Relaxed structures: amorphous Hf67Ti25Ta8 oxide

A learned potential made each cell by melting and quenching, and DFT then relaxed it at 0 K.

A cell of the glass, with its volume free (Hf22O65Ta2Ti8), relaxed in r2SCAN+rVV10:
97
Lattice="10.4909 0 0 0 10.4909 0 0 0 10.4909" pbc="T T T"
O 7.656 2.772 0.013
O 5.382 0.649 0.091
O 4.399 8.505 0.057
Ti 1.429 0.335 0.212
O 9.627 8.58 0.269
O 0.31 2.172 0.674
O 4.901 3.118 0.658
O 2.017 9.097 0.698
O 2.8 1.471 0.895
O 9.415 4.553 0.863
O 3.689 6.244 0.862
O 6.158 5.169 1.048
O 0.527 6.594 1.005
O 8.104 6.778 1.259
O 7.937 0.356 1.412
Hf 6.424 1.83 1.36
O 2.248 4.127 1.511
Hf 0.43 8.464 1.841
Hf 7.57 8.685 1.827
Hf 3.692 8.079 1.943
O 0.473 0.07 1.994
Hf 9.459 1.548 2.093
Ti 2.044 2.488 2.24
Hf 4.342 4.755 2.156
Hf 0.465 5.051 2.338
O 5.58 8.755 2.323
Hf 7.724 5.164 2.506
O 7.861 2.88 2.641
O 0.258 3.035 2.972
O 9.28 8.757 3.009
O 3.546 9.794 3.094
O 5.756 1.358 3.248
O 3.531 3.079 3.277
O 1.772 7.998 3.276
O 9.408 5.568 3.398
O 3.965 6.448 3.359
O 5.979 4.372 3.465
O 7.062 6.883 3.665
O 7.224 9.743 3.707
Ti 5.333 10.103 3.808
O 9.45 1.058 4.041
O 1.785 1.352 4.016
O 1.553 5.118 3.984
Hf 1.985 9.829 4.516
Ti 8.857 9.891 4.505
Hf 6.814 2.821 4.619
Hf 2.559 6.465 4.931
Ti 3.341 2.223 4.95
O 4.09 0.457 5.127
Hf 0.16 2.695 5.074
O 8.71 3.44 5.136
O 0.088 9.175 5.151
Ta 6.82 7.378 5.413
O 5.546 8.901 5.417
O 4.855 2.958 5.634
O 2.988 8.386 5.556
O 7.055 1.139 5.736
O 2.082 2.891 6.021
O 8.202 8.821 5.954
O 5.725 6.159 6.217
O 8.48 6.438 6.219
O 0.865 6.85 6.24
O 10.309 1.272 6.434
O 0.118 4.284 6.364
O 3.196 5.267 6.405
O 2.154 0.012 6.598
O 6.842 3.808 6.576
Ta 9.918 7.91 6.61
Hf 4.041 9.656 6.74
Hf 8.723 4.523 6.987
Hf 4.915 4.409 7.131
Hf 6.976 1.642 7.612
Hf 1.639 4.409 7.742
O 10.415 9.427 7.75
Ti 0.836 0.751 7.778
O 5.01 0.555 8.009
O 8.647 2.694 8.049
O 4.672 8.299 8.094
O 3.363 3.432 8.356
O 0.833 2.605 8.548
O 9.172 7.572 8.475
O 7.593 10.425 8.501
O 5.737 2.942 8.661
O 10.259 4.927 8.816
O 2.186 6.092 8.779
O 5.174 5.445 8.938
O 2.461 0.555 9.124
O 7.845 5.15 9.138
Ti 9.065 9.423 9.201
Hf 3.833 6.82 9.425
Hf 5.714 9.542 9.432
O 10.29 0.378 9.572
Hf 3.999 1.939 9.564
Hf 9.695 3.172 9.727
Ti 6.445 4.318 9.936
Hf 9.372 6.394 10.196
O 7.266 8.717 10.265

A cell of the glass, with its volume free (Hf21O68Ta4Ti8), relaxed in r2SCAN+rVV10:
101
Lattice="10.7598 0 0 0 10.7598 0 0 0 10.7598" pbc="T T T"
O 10.523 3.672 0.044
O 2.634 2.729 0.101
O 8.682 10.439 0.054
O 7.095 5.409 0.298
O 5.178 8.543 0.532
O 10.72 5.96 0.716
O 2.303 8.156 0.662
Hf 7.146 9.139 0.691
O 0.216 1.483 0.82
Hf 10.556 10.207 1.076
O 8.228 1.905 1.264
O 4.895 2.85 1.408
Hf 6.921 3.537 1.446
Hf 8.819 6.487 1.492
Ti 1.502 6.865 1.491
Hf 5.166 6.71 1.637
O 10.556 8.126 1.592
O 8.774 4.437 1.813
Ta 10.201 3.13 1.955
O 3.05 5.706 2.02
O 7.045 7.551 1.99
Hf 3.043 3.426 2.167
O 1.053 3.866 2.364
O 6.018 5.056 2.547
O 6.503 10.184 2.47
O 9.111 9.836 2.687
O 1.01 10.091 2.754
Hf 7.953 0.727 3.031
O 2.662 1.747 3.095
O 9.976 1.639 3.233
O 1.457 7.254 3.335
O 6.923 2.597 3.367
O 9.383 6.724 3.403
O 4.551 7.405 3.435
Hf 10.552 8.495 3.626
O 3.856 4.132 3.859
O 9.703 3.996 4.086
Hf 5.698 9.054 4.064
Hf 1.815 0.437 4.211
Hf 2.949 6.09 4.232
Hf 5.843 4.083 4.306
O 3.466 9.772 4.366
O 7.122 7.977 4.798
O 8.489 0.823 5
Ti 9.736 2.44 5.02
O 6.098 0.004 5.146
O 1.52 5.036 5.119
O 7.342 5.258 5.058
Hf 9.289 5.75 5.191
O 0.252 9.924 5.166
O 0.681 2.194 5.539
O 10.367 7.49 5.582
O 4.883 5.344 5.712
O 2.596 7.424 5.721
O 5.706 2.692 5.873
O 5.032 8.315 6.062
O 2.465 0.253 6.169
Ta 6.986 1.267 6.217
Hf 6.332 6.734 6.207
Ta 3.286 9.075 6.155
O 8.362 2.742 6.342
Hf 1.371 3.915 6.676
O 10.075 4.505 6.681
Ti 10.757 8.911 6.662
O 3.018 2.694 6.779
O 8.166 6.659 7.04
Hf 4.657 3.858 7.281
O 1.658 9.07 7.538
O 2.978 5.122 7.553
O 9.33 9.287 7.647
O 4.251 10.112 7.6
Ta 3.081 0.975 7.825
Ti 8.679 3.88 7.928
O 7.245 0.704 7.954
O 6.815 4.077 7.965
O 4.763 1.901 8.24
O 5.498 6.13 8.182
O 1.398 1.401 8.595
O 0.88 3.955 8.737
Hf 8.627 7.732 8.689
O 10.671 7.24 8.795
O 3.57 7.937 8.946
O 9.111 2.483 8.951
O 9.025 5.345 9.149
Ti 3.581 6.03 9.081
O 6.809 8.781 9.182
O 4.462 4.022 9.336
Hf 1.544 8.266 9.466
Hf 4.916 9.465 9.466
Ti 6.136 4.968 9.582
Ti 0.064 5.335 9.717
O 3.533 0.305 9.768
Hf 7.824 1.226 9.871
O 1.913 6.133 9.889
Ti 0.995 2.429 10.08
O 0.588 9.811 10.115
Hf 4.612 2.011 10.323
O 6.586 2.918 10.251
O 6.02 0.315 10.473
O 4.679 5.955 10.599
O 8.554 7.771 10.714

A cell of the glass, with its volume free (Hf22O65Ta2Ti8), relaxed in r2SCAN+rVV10:
97
Lattice="10.6461 0 0 0 10.6461 0 0 0 10.6461" pbc="T T T"
O 3.49 8.159 0.023
O 5.901 1.544 0.106
O 2.634 5.242 0.134
O 0.445 6.196 0.277
Ti 5.675 10.397 0.359
Ti 2.594 9.612 0.523
O 2.951 2.481 0.566
Hf 9.832 2.466 0.846
O 8.931 0.659 0.896
O 9.581 8.768 0.972
Hf 6.809 5.169 1.175
O 6.931 9.552 1.188
O 5.211 6.352 1.392
O 8.391 3.682 1.535
O 5.367 3.645 1.634
O 4.349 10.292 1.641
O 8.471 6.353 1.709
Ti 1.49 5.731 1.792
O 0.387 4.019 1.871
O 0.636 1.523 2.034
Hf 8.541 9.777 2.415
O 2.039 10.102 2.355
Hf 2.077 2.835 2.528
O 2.325 7.214 2.56
O 2.731 4.755 2.807
O 6.764 1.768 3.134
Hf 9.197 4.952 3.078
O 3.824 2.06 3.26
O 7.024 4.816 3.27
O 0.195 6.148 3.251
Ta 5.378 3.057 3.428
O 4.432 8.191 3.397
O 10.354 9.086 3.437
Ta 3.751 9.853 3.416
O 9.24 0.788 3.481
Hf 0.587 0.315 3.71
Ti 3.894 6.361 3.702
O 7.382 9.354 3.979
Hf 1.008 7.736 4.117
O 4.757 4.75 4.201
Ti 8.136 2.028 4.327
O 9.278 3.374 4.347
O 1.351 2.187 4.411
O 4.861 0.075 4.59
O 2.136 9.556 4.737
O 8.641 5.965 4.86
O 2.835 6.726 5.145
Hf 6.674 5.349 5.215
O 5.405 6.858 5.155
O 6.356 3.154 5.271
Hf 6.529 10.08 5.545
O 0.031 0.072 5.705
O 7.865 1.011 5.837
O 0.322 7.759 6.041
Hf 1.211 3.041 6.304
O 3.208 3.078 6.3
O 0.554 4.876 6.298
Hf 9.68 6.122 6.645
Hf 4.202 6.973 6.839
O 5.433 8.813 6.836
Hf 1.286 9.512 6.775
O 8.006 9.446 6.887
Ti 9.277 0.268 7.018
O 5.308 0.817 6.991
O 10.077 2.156 7.045
Hf 5.019 2.822 7.002
O 5.361 4.975 6.953
O 7.575 6.685 7.163
O 8.52 4.464 7.286
O 3.025 8.628 7.386
O 2.316 0.556 7.61
Hf 4.203 10.189 8.017
O 10.473 9.851 8.059
Hf 7.018 8.337 8.245
Ti 8.716 2.769 8.254
O 6.79 3.046 8.277
O 2.953 6.126 8.327
Hf 6.834 5.108 8.404
O 1.472 3.464 8.485
O 10.269 6.391 8.601
O 8.618 0.863 8.681
O 5.446 6.923 8.664
O 4.095 2.595 8.855
Hf 1.324 5.368 9.128
Hf 2.168 1.754 9.342
O 5.75 9.632 9.287
O 8.596 8.585 9.396
O 9.427 3.454 9.712
O 3.453 0.113 9.897
O 5.514 4.602 10.037
O 7.649 5.999 10.029
O 0.378 1.353 10.061
Hf 9.842 10.196 10.057
Hf 4.223 6.376 10.288
O 1.063 9.413 10.351
Ti 4.739 2.885 10.588
Hf 9.309 7.047 10.6

A cell of the glass, with its volume free (Hf22O67Ta2Ti9), relaxed in r2SCAN+rVV10:
100
Lattice="10.6956 0 0 0 10.6956 0 0 0 10.6956" pbc="T T T"
O 8.726 3.227 0.116
Ti 9.612 10.404 0.205
O 0.221 6.756 0.26
O 7.844 0.593 0.504
Hf 10.412 4.622 0.454
O 5.958 8.063 0.574
O 8.72 5.839 0.678
O 2.899 8.626 0.721
O 5.214 0.398 0.786
Hf 1.333 1.294 0.82
O 4.174 3.062 0.959
O 1.602 5.004 1.192
O 3.83 6.006 1.183
O 9.047 8.77 1.197
O 10.111 1.038 1.438
O 6.451 5.275 1.567
Ti 8.542 2.187 1.765
Ti 5.457 6.886 1.77
Ta 3.179 4.252 1.966
O 6.864 2.443 2.246
O 1.993 2.599 2.325
O 9.607 3.894 2.321
O 1.89 10.604 2.316
Ti 2.902 8.973 2.485
Hf 5.684 0.887 2.578
Hf 8.204 5.638 2.76
O 7.038 7.328 2.916
Ti 8.472 8.67 2.931
O 1.59 7.849 3.118
O 4.439 7.875 3.099
O 6.925 10.037 3.242
O 9.524 7.086 3.39
O 4.099 10.318 3.384
Hf 2.598 1.191 3.704
O 8.862 1.725 3.667
O 4.435 2.139 3.701
O 3.464 4.841 3.721
O 9.737 9.456 3.956
Hf 10.155 3.269 4.317
O 0.739 4.757 4.313
O 8.281 4.647 4.431
Ti 0.314 8.175 4.378
Hf 5.492 8.996 4.536
O 0.896 1.811 4.686
O 1.502 9.445 5.235
Hf 2.294 5.294 5.38
Hf 8.04 1.166 5.47
O 6.648 7.781 5.457
O 6.022 0.122 5.637
O 3.106 1.027 5.645
O 6.619 2.707 5.641
Hf 4.646 2.339 5.811
O 9.189 2.865 6.043
O 0.835 7.072 5.955
O 9.851 0.315 6.066
O 4.173 8.944 6.103
O 3.7 4.013 6.28
Hf 1.211 0.606 6.42
Hf 7.691 4.286 6.397
O 3.283 6.562 6.746
O 8.875 5.937 6.791
Hf 2.311 8.37 6.892
O 8.673 8.655 6.866
O 1.136 4.677 6.974
O 6.125 5.507 6.965
Hf 7.2 7.341 7.297
O 7.961 0.826 7.482
Hf 4.96 10.306 7.481
Ti 10.507 5.98 7.55
O 4.669 1.617 7.658
O 0.525 9.714 7.691
O 2.829 10.271 7.728
O 1.125 1.967 7.772
Ta 9.379 10.101 7.759
Hf 4.243 5.208 8.036
O 6.265 8.851 8.257
O 7.836 3.764 8.361
O 10.314 7.425 8.618
Hf 1.541 3.601 8.701
O 3.582 3.437 8.922
O 2.26 8.075 8.974
O 6.228 0.7 9.132
O 10.477 4.819 9.077
O 2.496 5.566 9.172
O 7.88 6.607 9.226
O 9.617 0.774 9.328
Hf 7.872 1.951 9.267
O 5.409 5.663 9.542
O 4.407 9.766 9.514
O 8.559 9.221 9.58
Ti 2.58 9.815 9.611
Hf 4.626 1.938 9.883
O 6.271 3.023 10.133
Ti 9.27 7.414 10.149
O 2.779 0.997 10.183
Hf 7.082 4.894 10.22
Hf 6.396 9.74 10.26
O 0.819 2.967 10.514
O 0.764 10.127 10.581
Hf 2.213 6.766 10.686

A cell of the glass, with its volume free (Hf22O65Ta2Ti8), relaxed in r2SCAN+rVV10:
97
Lattice="10.6249 0 0 0 10.6249 0 0 0 10.6249" pbc="T T T"
Ti 10.21 3.566 0.008
Hf 4.151 1.543 0.091
Hf 4.922 6.779 0.074
O 3.077 5.951 0.208
Hf 2.213 9.369 0.181
O 2.31 0.802 0.601
Hf 6.845 4.151 0.616
O 1.155 4.44 0.608
O 0.917 7.771 0.584
O 6.225 8.408 0.557
O 9.189 9.349 1.034
Hf 8.014 7.54 1.104
O 3.801 8.455 1.195
O 0.018 2.068 1.315
O 3.4 2.972 1.443
O 8.764 3.849 1.626
Hf 9.21 0.592 1.745
O 4.907 0.656 1.838
Hf 2.886 4.9 1.916
Ti 1.776 2.12 1.958
O 4.789 5.778 1.968
Hf 5.366 9.392 2.11
O 9.557 6.677 2.216
O 1.394 9.633 2.195
O 7.371 0.593 2.346
O 7.213 5.813 2.284
O 6.072 3.395 2.397
Hf 0.618 7.721 2.611
O 7.215 8.406 2.868
O 1.411 3.737 2.979
Ti 8.805 5.075 2.997
O 1.872 6.282 3.082
Hf 6.252 1.756 3.491
O 2.245 1.443 3.555
O 9.871 0.578 3.652
Hf 5.707 5.079 3.686
O 3.604 4.513 3.995
O 5.19 9.107 4.127
Hf 1.087 10.398 4.117
O 0.298 8.586 4.337
O 7.66 4.724 4.427
O 10.186 5.085 4.351
Ti 1.355 4.815 4.483
O 4.727 1.081 4.607
O 7.833 2.161 4.726
Ta 7.103 8.284 4.804
Hf 3.574 2.729 5.026
O 5.601 3.457 5.032
O 5.84 6.648 5.019
O 8.623 7.255 5.117
O 7.651 10.048 5.125
O 2.618 10.273 5.433
Ti 4.31 9.931 5.597
Hf 8.964 0.757 5.666
O 1.632 3.442 5.749
O 1.234 6.223 5.84
O 0.338 0.691 5.871
Ti 9.93 6.3 6.075
Hf 7.454 3.654 6.201
O 4.021 8.164 6.568
O 6.562 8.404 6.785
O 3.756 3.083 6.928
O 9.084 4.823 6.876
Ti 5.556 6.798 6.949
O 1.354 8.702 6.98
O 4.976 0.094 7.069
O 8.448 2.095 7.16
O 4.126 5.623 7.347
Hf 2.474 7.046 7.294
O 6.772 5.511 7.484
Ta 0.842 10.354 7.524
O 9.476 10.272 7.553
O 9.853 7.048 7.686
O 6.211 3.025 7.798
O 2.008 1.124 7.916
Hf 1.881 3.143 7.895
Ti 4.751 4.038 8.318
O 1.724 5.24 8.265
Hf 5.49 9.488 8.481
Hf 8.484 5.933 8.752
O 5.275 7.49 8.835
Hf 7.528 1.891 9.009
O 7.15 10.443 8.968
O 0.245 2.931 9.125
O 2.404 7.782 9.175
O 3.461 3 9.304
Hf 9.113 9.744 9.507
O 0.559 9.91 9.461
O 8.223 3.716 9.706
O 8.511 7.862 9.67
O 4.141 10.293 9.787
O 5.248 4.79 9.959
O 9.943 5.466 10.026
Hf 1.254 6.159 10.012
O 8.882 1.047 10.326
O 6.097 2.295 10.431
O 7.181 6.055 10.493

A cell of the glass, with its volume free (Hf22O70Ta4Ti8), relaxed in r2SCAN+rVV10:
104
Lattice="10.6086 0 0 0 10.6086 0 0 0 10.6086" pbc="T T T"
O 0.461 1.804 0.175
O 10.235 6.684 0.192
O 4.181 7.611 0.308
O 5.714 9.582 0.326
O 7.665 0.801 0.399
Ta 1.27 3.493 0.534
O 4.917 1.987 0.574
Hf 9.666 0.028 0.67
O 5.409 4.783 0.891
O 2.133 5.563 0.958
O 1.558 8.323 1.196
O 7.315 7.446 1.474
O 3.385 10.074 1.516
Ti 0.83 6.712 1.648
O 7.32 3.244 1.791
Hf 5.423 8.295 1.96
O 2.475 2.354 2.08
Ta 4.084 1.238 2.172
O 9.236 1.621 2.243
O 0.41 4.014 2.24
O 0.507 10.462 2.281
O 8.675 9.771 2.388
Hf 7.189 1.158 2.469
O 4.857 6.38 2.628
O 9.943 6.618 2.731
O 5.653 10.404 2.741
Hf 5.718 4.481 2.907
Hf 9.046 3.735 2.991
Hf 2.124 9.317 3.02
O 5.395 2.315 3.083
O 7.618 5.396 3.27
O 3.536 4.34 3.437
O 1.773 7.294 3.417
Hf 8.496 7.814 3.371
O 3.997 8.462 3.6
O 6.588 8.232 3.749
Ta 9.888 0.286 3.782
O 3.266 0.514 3.809
Hf 1.782 3.367 3.77
Hf 3.438 6.316 4.06
O 10.393 2.299 4.249
O 8.036 0.69 4.29
O 7.79 3.172 4.488
O 9.825 8.958 4.471
O 9.73 4.776 4.691
O 1.307 10.17 4.722
O 1.622 5.131 4.849
Hf 5.375 9.438 4.85
O 5.549 5.192 4.892
O 5.172 0.724 5.448
Hf 7.581 5.142 5.388
O 8.715 6.932 5.538
O 2.077 2.448 5.552
Ti 0.139 6 5.566
O 9.9 0.393 5.892
Hf 2.946 0.576 5.85
Hf 8.974 2.23 5.968
O 3.825 6.701 6.016
O 3.626 9.245 6.074
Ti 0.163 9.423 6.15
O 6.357 8.681 6.344
O 1.259 7.68 6.363
O 5.799 3.381 6.568
Ti 5.785 1.689 6.911
O 8.449 4.03 6.859
Ti 1.525 3.608 7.01
O 7.611 1.273 7.095
O 3.064 4.403 7.132
O 0.288 5.13 7.149
Hf 4.928 5.16 7.07
O 6.76 6.055 7.077
O 1.496 10.396 7.276
O 3.947 1.403 7.428
Hf 7.762 7.816 7.379
Ta 3.019 7.873 7.351
O 10.432 2.51 7.462
O 9.637 8.816 7.514
O 1.997 2.624 8.492
O 4.042 6.527 8.459
O 9.124 6.581 8.566
O 3.973 9.14 8.621
O 7.042 9.758 8.562
Hf 9.238 4.466 8.657
Hf 0.801 1.028 8.79
O 5.923 1.76 8.944
O 1.867 7.778 8.991
Ti 7.693 0.859 9.066
O 5.114 4.249 9.088
O 9.461 0.546 9.151
Hf 3.907 2.19 9.301
O 8.196 2.845 9.316
O 6.809 7.358 9.332
Hf 10.478 8.041 9.254
Ti 5.686 8.83 9.4
O 2.776 0.639 9.817
O 0.243 4.295 9.848
O 0.715 9.85 9.985
O 7.938 5.078 10.29
Hf 2.724 9.277 10.33
Hf 6.589 3.426 10.4
O 3.021 3.696 10.415
Hf 3.948 5.609 10.405
O 9.007 8.798 10.434
Ti 8.185 6.919 10.593
